Relaxed structures from a DFT study of an N dangling bond (backed by two Si) near the interface of Si3N4 on the polar faces of GaN

They can include metastable forms and reference structures, such as a clean host or a free molecule. Learned potentials proposed many of the starting structures, and made any amorphous part.

A reaction's end (Ga75H21N146Si50), relaxed in r2SCAN:
292
Lattice="11.4786 0 0 -0.4415 11.4701 0 -0.2932 -0.2245 23.9293" pbc="T T T"
H 7.235 10.309 0.02
N 10.158 1.232 0.447
N 0.024 6.634 0.546
N 9.18 4.406 0.689
N 1.684 0.435 0.845
N 6.992 1.969 0.797
N 3.839 2.718 0.838
N 0.758 3.565 0.844
N 6.127 4.984 0.761
N 3.05 5.788 0.848
N 2.161 8.865 0.838
N 10.538 9.639 0.783
N 4.302 11.093 0.781
N 8.3 7.359 0.923
N 5.26 8.083 0.891
N 7.414 10.406 1.008
Ga 8.737 2.499 1.253
Ga 10.13 7.847 1.348
Ga 9.23 10.973 1.313
Ga 6.527 0.277 1.447
Ga 0.4 1.679 1.365
Ga 5.691 3.174 1.408
Ga 10.948 4.878 1.42
Ga 4.747 6.266 1.409
Ga 1.774 7.036 1.371
Ga 0.834 10.189 1.395
Ga 3.371 0.905 1.454
Ga 2.581 4.093 1.458
Ga 7.842 5.565 1.458
Ga 3.914 9.343 1.494
Ga 6.995 8.618 1.556
N 0.353 1.744 3.34
N 8.794 2.507 3.27
N 10.965 4.836 3.34
N 10.102 7.851 3.31
N 9.217 10.94 3.295
N 6.531 0.2 3.4
N 3.472 0.952 3.405
N 5.652 3.264 3.367
N 2.569 4.008 3.401
N 7.872 5.553 3.378
N 4.81 6.32 3.379
N 1.69 7.093 3.351
N 3.907 9.367 3.412
N 0.811 10.127 3.367
N 6.999 8.615 3.46
Ga 1.68 0.455 3.99
Ga 10.089 1.239 3.992
Ga 7.01 1.999 3.959
Ga 3.898 2.739 4.025
Ga 0.801 3.513 3.996
Ga 9.208 4.27 3.981
Ga 6.099 5.033 4.018
Ga 3.022 5.81 3.984
Ga -0.056 6.606 4.016
Ga 8.348 7.338 4.015
Ga 2.119 8.866 4.023
Ga 10.527 9.65 3.977
Ga 7.454 10.431 4.005
Ga 5.226 8.086 4.055
Ga 4.342 11.161 4.055
N 7.005 1.99 5.929
N 9.213 4.277 5.932
N 3.02 5.808 5.947
N 10.526 9.65 5.936
N 1.686 0.46 5.962
N 10.091 1.226 5.955
N 3.9 2.746 5.976
N 0.808 3.513 5.952
N 6.112 5.036 5.959
N -0.068 6.586 5.962
N 8.341 7.347 5.956
N 5.225 8.098 5.989
N 2.128 8.878 5.97
N 7.452 10.417 5.957
N 4.341 11.162 5.998
Ga 6.558 0.211 6.598
Ga 3.444 0.969 6.621
Ga 0.378 1.735 6.623
Ga 8.761 2.495 6.585
Ga 5.671 3.246 6.59
Ga 2.575 4.026 6.599
Ga 10.978 4.791 6.59
Ga 7.882 5.555 6.562
Ga 4.782 6.302 6.599
Ga 1.71 7.088 6.594
Ga 10.101 7.881 6.601
Ga 7.002 8.627 6.575
Ga 3.893 9.373 6.611
Ga 0.807 10.154 6.621
Ga 9.214 10.914 6.61
N 8.758 2.499 8.537
N 5.666 3.239 8.541
N 10.992 4.792 8.541
N 7.879 5.567 8.499
N 4.788 6.29 8.545
N 1.717 7.091 8.535
N 10.109 7.907 8.55
N 6.996 8.629 8.518
N 3.891 9.359 8.55
N 6.547 0.196 8.559
N 3.445 0.969 8.575
N 0.388 1.73 8.596
N 2.576 4.021 8.557
N 0.816 10.151 8.592
N 9.214 10.911 8.57
Ga 9.204 4.303 9.127
Ga -0.055 6.603 9.138
Ga 8.334 7.356 9.12
Ga 5.234 8.084 9.139
Ga 10.086 1.23 9.195
Ga 6.992 1.981 9.187
Ga 3.897 2.753 9.215
Ga 0.833 3.516 9.241
Ga 6.128 5.019 9.156
Ga 3.013 5.802 9.198
Ga 2.133 8.861 9.222
Ga 7.443 10.399 9.186
Ga 4.317 11.143 9.175
Ga 1.706 0.445 9.283
Ga 10.545 9.682 9.284
N 8.346 7.378 11.034
N 10.064 1.244 11.134
N 9.198 4.341 11.051
N 6.142 4.986 11.106
N 3.006 5.803 11.143
N -0.058 6.636 11.057
N 5.247 8.048 11.075
N 4.277 11.095 11.11
N 6.994 1.961 11.155
N 3.896 2.758 11.17
N 0.828 3.528 11.238
N 2.146 8.834 11.179
N 7.43 10.395 11.154
N 1.718 0.429 11.266
N 10.555 9.744 11.316
Ga 6.476 0.155 11.713
Ga 8.774 2.565 11.696
Ga 10.961 4.868 11.652
Ga 7.872 5.624 11.715
Ga 4.798 6.252 11.703
Ga 10.093 7.898 11.731
Ga 7 8.588 11.701
Ga 3.933 9.284 11.749
Ga 5.668 3.218 11.773
Ga 1.676 7.051 11.815
Ga 3.491 0.966 11.863
Ga 0.351 1.712 11.853
Ga 2.604 4.053 11.922
Ga 9.127 11.001 11.867
Ga 0.93 10.105 12.011
H 3.768 1.12 13.444
H 0.209 1.519 13.39
N 6.102 -0.013 13.544
N 8.946 2.948 13.549
N 10.795 5.197 13.584
N 8.083 5.774 13.632
N 5.014 6.099 13.599
N 10 7.817 13.628
N 6.987 8.28 13.59
N 1.405 7.122 13.738
N 4.061 8.678 13.74
N 2.953 4.268 13.796
N 9.027 -0.011 13.929
N 5.58 3.128 13.86
H -0.013 4.531 14.001
N 1.565 9.811 13.958
H 6.552 3.375 14.083
Si 9.151 4.57 14.08
Si 8.404 7.417 14.148
H 4.266 9.615 14.122
Si 5.499 7.607 14.191
Si -0.215 6.832 14.262
Si 4.56 4.642 14.352
H 0.447 2.651 14.452
Si 2.386 8.333 14.479
H 9.324 10.96 14.479
Si 5.594 1.319 14.571
Si 6.961 11.166 14.613
Si 8.834 1.709 14.707
N 0.551 3.393 15.149
N 7.254 1.366 15.273
Si 2.177 3.895 15.263
Si 0.888 10.589 15.253
N 1.513 0.797 15.504
N 9.206 4.322 15.748
N 10.665 10.629 15.685
N 3.366 2.726 15.847
N 4.655 0.448 15.902
N 10.094 1.827 15.907
N 5.699 7.643 15.901
N 8.474 7.853 15.856
N 6.596 10.168 15.924
N -0.385 6.778 16.013
N 4.714 4.818 16.083
Si 10.614 3.449 16.171
N 2.808 8.04 16.166
Si -0.109 0.792 16.285
Si 3.014 1.165 16.28
H 9.046 5.111 16.36
N 1.958 5.245 16.392
Si 7.043 8.582 16.44
Si 9.81 7.579 16.898
Si 4.38 7.922 16.894
N 1.289 10.023 16.893
Si 5.279 10.859 16.916
Si 4.539 3.327 16.978
H 6.426 2.051 17.065
Si 0.504 5.735 17.144
Si 3.455 5.383 17.197
Si -0.362 10.186 17.309
N 4.257 9.572 17.524
N 11.076 4.195 17.614
Si 2.52 9.172 17.596
N 5.697 2.349 17.72
H 6.812 6.034 17.846
N 2.587 1.345 17.929
N -0.147 0.307 18.003
N 10.31 8.897 17.951
N 9.399 6.426 18.087
N 4.077 6.689 18.09
N 6.862 0.112 18.174
N 3.5 3.993 18.195
N 7.092 8.76 18.151
H 2.047 0.603 18.349
H 8.756 2.118 18.641
N 0.604 6.728 18.581
Si 7.933 5.978 18.797
Si 2.674 2.724 18.938
Si 7.383 10.351 18.882
N 9.647 2.185 19.128
Si 10.07 3.864 19.057
Si 5.916 1.262 19.153
N 8.364 4.414 19.339
N 2.117 8.847 19.322
Si 10.369 0.661 19.428
Si 10.568 6.484 19.363
N 8.988 10.646 19.511
Si 6.516 8.121 19.718
Si 10.139 9.268 19.666
Si 4.296 6.267 19.811
Si 1.608 7.271 19.896
N 4.98 -0.081 19.954
N 1.31 3.026 19.978
N 3.825 2.286 20.113
N 10.935 4.961 20.079
N 5.445 4.891 20.163
N 7.532 6.871 20.242
N 2.591 5.867 20.256
N 4.909 7.909 20.269
N 6.644 9.749 20.318
N 6.408 2.459 20.371
Si 7.124 4.021 20.438
N 9.988 7.73 20.363
N 2.149 0.303 20.525
Si 1.128 4.655 20.631
N -0.025 9.909 20.563
Si 1.703 10.035 20.601
Si 3.779 0.728 20.796
Si 4.903 3.357 20.751
Si 4.786 9.725 20.805
N 10.991 0.935 21.143
Si 1.136 1.587 21.062
H -0.387 10.71 21.091
Si 8.722 7.371 21.47
N 0.857 7.315 21.622
N 3.142 9.85 21.685
Si 7.269 10.088 21.915
N 8.365 0.279 22.148
H 1.741 7.052 22.08
N 7.364 4.293 22.176
N 0.753 4.82 22.341
N 8.223 8.745 22.311
N 4.516 3.632 22.408
N 9.54 6.016 22.364
N 5.536 10.135 22.407
H 7.563 0.82 22.494
N 4.085 0.93 22.473
Si 9.804 1.252 22.502
N 1.677 2.294 22.546
N 10.115 3.025 22.527
H 5.494 6.115 22.558
Si -0.196 6.246 22.648
Si 8.966 4.383 22.843
Si 5.786 4.718 22.94
Si 3.43 2.397 23.046
Si 4.055 10.816 22.96
Si 0.375 3.338 23.053
H 1.911 8.678 23.747
H 10.196 9.395 23.69
H 7.954 7.288 23.841
H 5.009 7.919 23.801

A reaction's end (Ga75H21N146Si50), relaxed in r2SCAN:
292
Lattice="11.4786 0 0 -0.4415 11.4701 0 -0.2932 -0.2245 23.9293" pbc="T T T"
H 7.253 10.295 0.021
N 10.159 1.226 0.447
N 0.026 6.618 0.571
N 9.177 4.399 0.694
N 1.685 0.431 0.848
N 6.991 1.963 0.793
N 3.837 2.713 0.836
N 0.759 3.563 0.837
N 6.127 4.979 0.761
N 2.164 8.853 0.837
N 10.538 9.631 0.782
N 4.295 11.089 0.775
N 3.053 5.774 0.863
N 8.3 7.352 0.938
N 5.261 8.078 0.894
N 7.416 10.4 1.011
Ga 8.737 2.488 1.251
Ga 9.231 10.971 1.317
Ga 6.523 0.27 1.439
Ga 0.4 1.675 1.36
Ga 5.689 3.168 1.405
Ga 10.944 4.859 1.433
Ga 4.748 6.26 1.413
Ga 1.786 7.027 1.378
Ga 10.127 7.841 1.36
Ga 0.839 10.183 1.389
Ga 3.372 0.901 1.454
Ga 2.58 4.082 1.463
Ga 7.839 5.556 1.464
Ga 3.916 9.34 1.494
Ga 6.993 8.614 1.563
N 0.353 1.74 3.338
N 8.794 2.501 3.269
N 10.964 4.829 3.348
N 10.104 7.846 3.316
N 9.219 10.935 3.297
N 6.53 0.195 3.395
N 3.473 0.947 3.405
N 5.652 3.259 3.366
N 2.567 4.001 3.406
N 7.872 5.547 3.383
N 4.812 6.315 3.383
N 1.691 7.088 3.357
N 3.907 9.363 3.413
N 0.812 10.121 3.362
N 6.999 8.612 3.466
Ga 1.68 0.45 3.987
Ga 10.089 1.235 3.992
Ga 7.01 1.993 3.956
Ga 3.899 2.733 4.027
Ga 0.802 3.506 4.001
Ga 9.206 4.263 3.985
Ga 6.098 5.028 4.02
Ga 3.023 5.804 3.985
Ga -0.055 6.6 4.02
Ga 8.348 7.333 4.019
Ga 2.12 8.862 4.023
Ga 10.529 9.647 3.978
Ga 7.453 10.428 4.005
Ga 5.226 8.082 4.058
Ga 4.343 11.157 4.055
N 7.005 1.986 5.928
N 9.212 4.273 5.935
N 3.02 5.804 5.948
N 10.527 9.647 5.937
N 1.686 0.456 5.959
N 10.091 1.223 5.955
N 3.9 2.743 5.977
N 0.808 3.509 5.955
N 6.112 5.032 5.96
N -0.068 6.582 5.964
N 8.341 7.344 5.958
N 5.224 8.095 5.991
N 2.128 8.875 5.97
N 7.452 10.414 5.957
N 4.341 11.159 5.998
Ga 6.558 0.209 6.598
Ga 3.444 0.965 6.62
Ga 0.378 1.73 6.624
Ga 8.761 2.491 6.585
Ga 5.671 3.242 6.591
Ga 2.575 4.022 6.6
Ga 10.978 4.787 6.591
Ga 7.882 5.552 6.563
Ga 4.782 6.299 6.599
Ga 1.711 7.085 6.594
Ga 10.101 7.878 6.602
Ga 7.002 8.625 6.575
Ga 3.892 9.371 6.611
Ga 0.807 10.151 6.621
Ga 9.214 10.911 6.609
N 8.758 2.497 8.537
N 5.666 3.237 8.541
N 10.992 4.791 8.542
N 7.879 5.565 8.499
N 4.787 6.289 8.545
N 1.716 7.089 8.534
N 10.108 7.905 8.55
N 6.996 8.628 8.518
N 3.89 9.358 8.549
N 6.547 0.195 8.558
N 3.444 0.968 8.575
N 0.388 1.728 8.596
N 2.576 4.019 8.558
N 0.816 10.149 8.591
N 9.214 10.91 8.569
Ga 9.204 4.301 9.127
Ga -0.055 6.601 9.138
Ga 8.334 7.355 9.118
Ga 5.233 8.083 9.137
Ga 10.086 1.228 9.195
Ga 6.992 1.98 9.186
Ga 3.896 2.751 9.215
Ga 0.832 3.514 9.241
Ga 6.127 5.017 9.154
Ga 3.012 5.801 9.197
Ga 2.132 8.86 9.222
Ga 7.443 10.398 9.186
Ga 4.317 11.142 9.174
Ga 1.706 0.443 9.284
Ga 10.545 9.681 9.284
N 9.199 4.341 11.05
N 8.345 7.377 11.032
N 10.065 1.244 11.134
N 6.141 4.985 11.104
N 3.004 5.803 11.142
N -0.059 6.636 11.057
N 5.245 8.048 11.071
N 4.277 11.095 11.109
N 6.994 1.963 11.153
N 3.895 2.758 11.169
N 0.827 3.529 11.238
N 2.145 8.834 11.178
N 7.431 10.396 11.153
N 1.717 0.429 11.265
N 10.555 9.744 11.316
Ga 6.476 0.157 11.71
Ga 8.775 2.565 11.696
Ga 10.961 4.869 11.651
Ga 7.87 5.623 11.711
Ga 4.796 6.253 11.699
Ga 10.091 7.899 11.728
Ga 6.998 8.588 11.695
Ga 3.932 9.284 11.747
Ga 5.667 3.219 11.771
Ga 1.675 7.052 11.816
Ga 3.489 0.965 11.863
Ga 0.351 1.713 11.854
Ga 2.603 4.054 11.921
Ga 9.129 11.001 11.867
Ga 0.93 10.105 12.012
H 3.758 1.119 13.44
H 0.21 1.525 13.391
N 6.108 -0.001 13.541
N 8.954 2.949 13.548
N 10.795 5.201 13.585
N 8.081 5.771 13.627
N 5.012 6.1 13.593
N 9.994 7.818 13.626
N 6.984 8.279 13.582
N 1.401 7.125 13.739
N 4.06 8.68 13.736
N 2.949 4.278 13.795
N 9.035 -0.007 13.928
N 5.58 3.134 13.86
H -0.013 4.537 14.002
N 1.567 9.812 13.959
H 6.552 3.387 14.081
Si 9.152 4.571 14.077
Si 8.397 7.414 14.139
H 4.265 9.617 14.12
Si 5.496 7.608 14.184
Si 4.556 4.648 14.35
Si -0.219 6.839 14.262
H 0.448 2.658 14.46
Si 2.386 8.334 14.479
H 9.331 10.963 14.48
Si 5.606 1.33 14.571
Si 6.967 11.175 14.608
Si 8.844 1.713 14.709
N 0.552 3.402 15.156
N 7.263 1.373 15.272
Si 2.176 3.907 15.265
Si 0.892 10.59 15.255
N 1.519 0.797 15.505
N 9.206 4.328 15.747
N 10.669 10.637 15.68
N 3.366 2.74 15.843
N 8.46 7.845 15.846
N 4.66 0.465 15.893
N 10.101 1.836 15.912
N 5.699 7.642 15.893
N 6.599 10.173 15.914
N -0.393 6.793 16.017
N 4.712 4.829 16.08
Si 10.616 3.46 16.177
N 2.811 8.031 16.163
Si -0.105 0.795 16.291
Si 3.019 1.176 16.271
H 9.042 5.123 16.348
N 1.956 5.26 16.397
Si 7.036 8.587 16.43
Si 9.793 7.597 16.889
Si 4.383 7.923 16.889
N 1.286 10.006 16.895
Si 5.279 10.868 16.903
Si 4.538 3.338 16.976
H 6.43 2.067 17.067
Si 0.507 5.763 17.145
Si 3.456 5.392 17.198
Si -0.364 10.185 17.306
N 4.263 9.579 17.497
N 11.072 4.222 17.617
Si 2.531 9.167 17.595
N 5.698 2.366 17.718
H 6.805 6.016 17.82
N 2.591 1.353 17.917
N 10.252 8.919 17.928
N -0.14 0.307 18.006
N 9.38 6.459 18.102
N 4.084 6.691 18.093
N 7.079 8.766 18.142
N 6.844 0.122 18.161
N 3.498 4.002 18.195
H 2.043 0.614 18.332
H 8.788 2.111 18.61
N 0.595 6.775 18.592
Si 7.915 5.964 18.782
Si 2.678 2.725 18.935
Si 7.366 10.367 18.87
Si 5.899 1.269 19.148
N 9.666 2.188 19.12
Si 10.077 3.861 19.061
N 8.368 4.416 19.342
Si 10.567 6.469 19.332
N 2.217 8.842 19.318
Si 10.389 0.662 19.452
N 8.96 10.679 19.492
Si 10.155 9.373 19.633
Si 6.496 8.136 19.703
Si 4.283 6.272 19.817
N 4.973 -0.079 19.945
Si 1.627 7.309 19.921
N 1.316 3.031 19.976
N 3.843 2.286 20.095
N 10.939 4.976 20.079
N 5.439 4.896 20.166
N 7.517 6.873 20.215
N 2.556 5.874 20.261
N 4.904 7.908 20.277
N 6.636 9.754 20.308
N 6.411 2.459 20.372
Si 7.128 4.012 20.44
N 9.928 7.762 20.38
N 2.145 0.338 20.48
N 0.017 9.792 20.475
Si 1.658 10.085 20.538
Si 1.145 4.651 20.618
Si 3.772 0.729 20.788
Si 4.905 3.36 20.752
Si 4.751 9.726 20.796
H 10.727 7.875 21.025
N 10.984 0.949 21.137
Si 1.119 1.574 21.06
Si 8.613 7.32 21.507
N 0.729 7.37 21.654
N 3.109 9.879 21.663
H 0.52 8.354 21.838
Si 7.236 10.08 21.913
N 8.365 0.254 22.162
N 7.364 4.299 22.176
N 0.765 4.82 22.324
N 8.157 8.705 22.33
N 4.511 3.633 22.407
N 9.54 6.016 22.374
N 5.51 10.13 22.398
H 7.574 0.795 22.533
N 4.075 0.936 22.466
Si 9.817 1.23 22.487
N 1.672 2.292 22.541
N 10.114 3.023 22.531
H 5.497 6.118 22.562
Si -0.16 6.218 22.706
Si 8.966 4.374 22.85
Si 5.781 4.718 22.941
Si 4.028 10.816 22.948
Si 3.422 2.398 23.043
Si 0.374 3.337 23.043
H 1.945 8.631 23.746
H 10.188 9.406 23.69
H 5.008 7.914 23.804
H 7.949 7.292 23.859

A reaction's end (Ga75H21N146Si50), relaxed in r2SCAN:
292
Lattice="11.4786 0 0 -0.4415 11.4701 0 -0.2932 -0.2245 23.9293" pbc="T T T"
H 7.245 10.302 0.021
N 10.161 1.232 0.443
N 0.034 6.63 0.543
N 9.184 4.405 0.685
N 1.686 0.433 0.839
N 6.993 1.967 0.795
N 3.839 2.715 0.838
N 0.763 3.567 0.836
N 6.132 4.981 0.764
N 2.168 8.858 0.829
N 10.539 9.636 0.781
N 4.303 11.092 0.78
N 3.058 5.777 0.862
N 8.304 7.356 0.926
N 5.265 8.08 0.892
N 7.418 10.405 1.01
Ga 8.738 2.499 1.25
Ga 10.135 7.841 1.346
Ga 9.233 10.973 1.315
Ga 6.53 0.275 1.445
Ga 0.404 1.68 1.358
Ga 5.692 3.172 1.407
Ga 10.951 4.876 1.418
Ga 4.753 6.263 1.412
Ga 1.785 7.03 1.364
Ga 0.842 10.184 1.384
Ga 3.373 0.902 1.454
Ga 2.584 4.087 1.463
Ga 7.846 5.561 1.459
Ga 3.917 9.339 1.49
Ga 6.999 8.616 1.558
N 0.356 1.742 3.335
N 8.797 2.506 3.268
N 10.968 4.834 3.338
N 1.693 7.091 3.349
N 10.106 7.848 3.308
N 9.221 10.939 3.295
N 6.533 0.198 3.399
N 3.474 0.949 3.403
N 5.654 3.262 3.367
N 2.57 4.004 3.406
N 7.875 5.551 3.379
N 4.815 6.318 3.382
N 3.91 9.365 3.409
N 0.815 10.124 3.358
N 7.003 8.614 3.462
Ga 1.682 0.451 3.986
Ga 10.092 1.238 3.99
Ga 7.013 1.997 3.958
Ga 3.901 2.736 4.027
Ga 0.803 3.51 3.996
Ga 9.211 4.268 3.981
Ga 6.102 5.031 4.019
Ga 3.025 5.808 3.981
Ga -0.052 6.604 4.014
Ga 8.352 7.336 4.015
Ga 2.122 8.863 4.019
Ga 10.531 9.648 3.974
Ga 7.456 10.429 4.004
Ga 5.229 8.084 4.056
Ga 4.344 11.159 4.054
N 7.008 1.988 5.929
N 9.215 4.276 5.932
N 3.022 5.806 5.946
N 10.529 9.649 5.934
N 1.687 0.458 5.959
N 10.093 1.225 5.954
N 3.902 2.744 5.977
N 0.809 3.511 5.952
N 6.115 5.034 5.96
N -0.066 6.584 5.961
N 8.344 7.346 5.956
N 5.227 8.097 5.989
N 2.13 8.877 5.968
N 7.454 10.416 5.956
N 4.343 11.161 5.997
Ga 6.56 0.21 6.597
Ga 3.446 0.967 6.62
Ga 0.38 1.733 6.622
Ga 8.763 2.494 6.584
Ga 5.673 3.245 6.591
Ga 2.577 4.025 6.599
Ga 10.98 4.79 6.589
Ga 7.884 5.554 6.562
Ga 4.784 6.301 6.598
Ga 1.712 7.087 6.592
Ga 10.103 7.879 6.6
Ga 7.004 8.626 6.575
Ga 3.894 9.372 6.61
Ga 0.809 10.152 6.619
Ga 9.216 10.912 6.608
N 8.759 2.498 8.537
N 5.667 3.238 8.542
N 10.993 4.792 8.541
N 7.88 5.567 8.499
N 4.789 6.29 8.545
N 1.718 7.09 8.534
N 10.11 7.906 8.549
N 6.997 8.628 8.518
N 3.892 9.358 8.55
N 6.548 0.196 8.559
N 3.446 0.968 8.575
N 0.389 1.729 8.596
N 2.577 4.02 8.557
N 0.817 10.15 8.591
N 9.215 10.91 8.569
Ga 9.206 4.302 9.127
Ga -0.054 6.602 9.138
Ga 8.335 7.356 9.12
Ga 5.234 8.084 9.139
Ga 10.087 1.229 9.195
Ga 6.993 1.98 9.187
Ga 3.898 2.752 9.215
Ga 0.834 3.515 9.241
Ga 6.129 5.019 9.156
Ga 3.014 5.802 9.198
Ga 2.134 8.86 9.222
Ga 7.444 10.399 9.186
Ga 4.318 11.143 9.175
Ga 1.707 0.444 9.283
Ga 10.546 9.681 9.283
N 8.346 7.378 11.035
N 10.064 1.244 11.134
N 9.198 4.341 11.051
N 6.142 4.986 11.107
N 3.006 5.803 11.143
N -0.059 6.636 11.057
N 5.246 8.048 11.075
N 4.278 11.095 11.111
N 6.994 1.961 11.155
N 3.896 2.758 11.17
N 0.828 3.528 11.239
N 2.146 8.834 11.179
N 7.43 10.395 11.155
N 1.719 0.429 11.266
N 10.555 9.744 11.316
Ga 6.477 0.156 11.714
Ga 8.774 2.565 11.697
Ga 10.961 4.869 11.652
Ga 7.872 5.624 11.715
Ga 4.798 6.252 11.704
Ga 10.093 7.898 11.731
Ga 6.999 8.588 11.702
Ga 3.933 9.284 11.749
Ga 5.668 3.218 11.774
Ga 1.676 7.051 11.816
Ga 3.491 0.966 11.863
Ga 0.351 1.712 11.853
Ga 2.604 4.053 11.923
Ga 9.128 11.001 11.867
Ga 0.93 10.105 12.01
H 3.767 1.12 13.445
H 0.208 1.519 13.39
N 6.103 -0.011 13.545
N 8.946 2.949 13.549
N 10.794 5.198 13.585
N 8.082 5.775 13.632
N 5.013 6.1 13.6
N 9.998 7.818 13.629
N 6.984 8.28 13.592
N 1.403 7.123 13.739
N 4.06 8.678 13.742
N 2.952 4.272 13.798
N 9.027 -0.011 13.931
N 5.579 3.131 13.863
H -0.015 4.532 14.003
N 1.568 9.811 13.958
H 6.551 3.379 14.085
Si 9.15 4.571 14.081
Si 8.402 7.418 14.148
H 4.264 9.616 14.123
Si 5.497 7.607 14.193
Si -0.217 6.834 14.264
Si 4.558 4.645 14.354
H 0.448 2.654 14.451
Si 2.385 8.332 14.48
H 9.325 10.962 14.479
Si 5.596 1.321 14.571
Si 6.96 11.167 14.616
Si 8.835 1.71 14.709
N 0.551 3.394 15.151
N 7.255 1.367 15.275
Si 2.175 3.9 15.265
Si 0.894 10.592 15.252
N 1.519 0.799 15.505
N 9.204 4.324 15.748
N 10.669 10.637 15.678
N 3.367 2.731 15.846
N 4.655 0.449 15.902
N 10.095 1.831 15.908
N 5.694 7.642 15.905
N 8.47 7.854 15.856
N 6.59 10.167 15.926
N -0.386 6.784 16.014
N 4.71 4.825 16.085
Si 10.614 3.454 16.172
N 2.805 8.035 16.169
Si -0.104 0.798 16.281
Si 3.02 1.169 16.278
H 9.044 5.113 16.36
N 1.954 5.248 16.396
Si 7.039 8.581 16.442
Si 9.806 7.579 16.898
Si 4.376 7.92 16.9
N 1.289 10.021 16.895
Si 5.272 10.857 16.917
Si 4.538 3.333 16.979
H 6.423 2.052 17.062
Si 3.449 5.386 17.201
Si 0.502 5.746 17.152
Si -0.364 10.191 17.299
N 4.249 9.57 17.53
N 11.075 4.202 17.613
Si 2.511 9.161 17.602
N 5.696 2.352 17.718
H 6.812 6.039 17.837
N 2.593 1.344 17.927
N 10.304 8.909 17.942
N -0.144 0.309 18.004
N 9.398 6.428 18.088
N 4.066 6.69 18.101
N 6.856 0.112 18.172
N 3.497 3.994 18.196
N 7.087 8.759 18.154
H 2.044 0.605 18.339
N 0.607 6.74 18.589
H 8.742 2.131 18.654
Si 7.928 5.984 18.795
Si 2.672 2.724 18.935
Si 7.374 10.353 18.881
N 9.644 2.198 19.122
Si 10.063 3.878 19.052
Si 5.916 1.267 19.15
N 8.356 4.418 19.336
N 2.109 8.843 19.337
Si 10.363 0.677 19.42
Si 10.568 6.504 19.373
N 8.98 10.664 19.505
Si 10.112 9.289 19.646
Si 6.504 8.118 19.72
Si 4.279 6.269 19.825
Si 1.607 7.261 19.943
N 4.979 -0.072 19.952
N 1.298 3.02 19.964
N 3.812 2.294 20.122
N 10.929 4.97 20.076
N 5.43 4.894 20.167
N 7.501 6.854 20.249
N 2.567 5.853 20.273
N 9.902 7.763 20.319
N 4.896 7.916 20.274
N 6.641 9.747 20.318
N 6.401 2.466 20.369
Si 7.117 4.03 20.437
N 2.143 0.313 20.509
Si 1.125 4.646 20.613
N -0.026 9.883 20.599
Si 1.719 10.058 20.584
Si 3.777 0.734 20.796
Si 4.897 3.361 20.756
Si 4.782 9.73 20.804
N 10.99 0.93 21.136
Si 1.131 1.592 21.055
H -0.387 10.696 21.116
Si 8.696 7.366 21.472
H 0.166 8.227 21.524
N 0.707 7.363 21.564
N 3.139 9.871 21.678
Si 7.262 10.089 21.918
N 8.364 0.28 22.147
N 7.365 4.296 22.175
N 0.775 4.825 22.322
N 8.207 8.741 22.322
N 4.518 3.633 22.414
N 9.548 6.022 22.364
N 5.532 10.142 22.405
H 7.563 0.82 22.496
N 4.079 0.935 22.473
Si 9.804 1.255 22.5
N 1.676 2.296 22.538
N 10.122 3.03 22.52
H 5.498 6.117 22.562
Si -0.161 6.234 22.65
Si 8.97 4.392 22.838
Si 5.788 4.72 22.943
Si 3.429 2.402 23.046
Si 0.382 3.348 23.043
Si 4.052 10.824 22.96
H 1.932 8.631 23.736
H 10.174 9.396 23.689
H 7.957 7.286 23.845
H 5.012 7.91 23.802
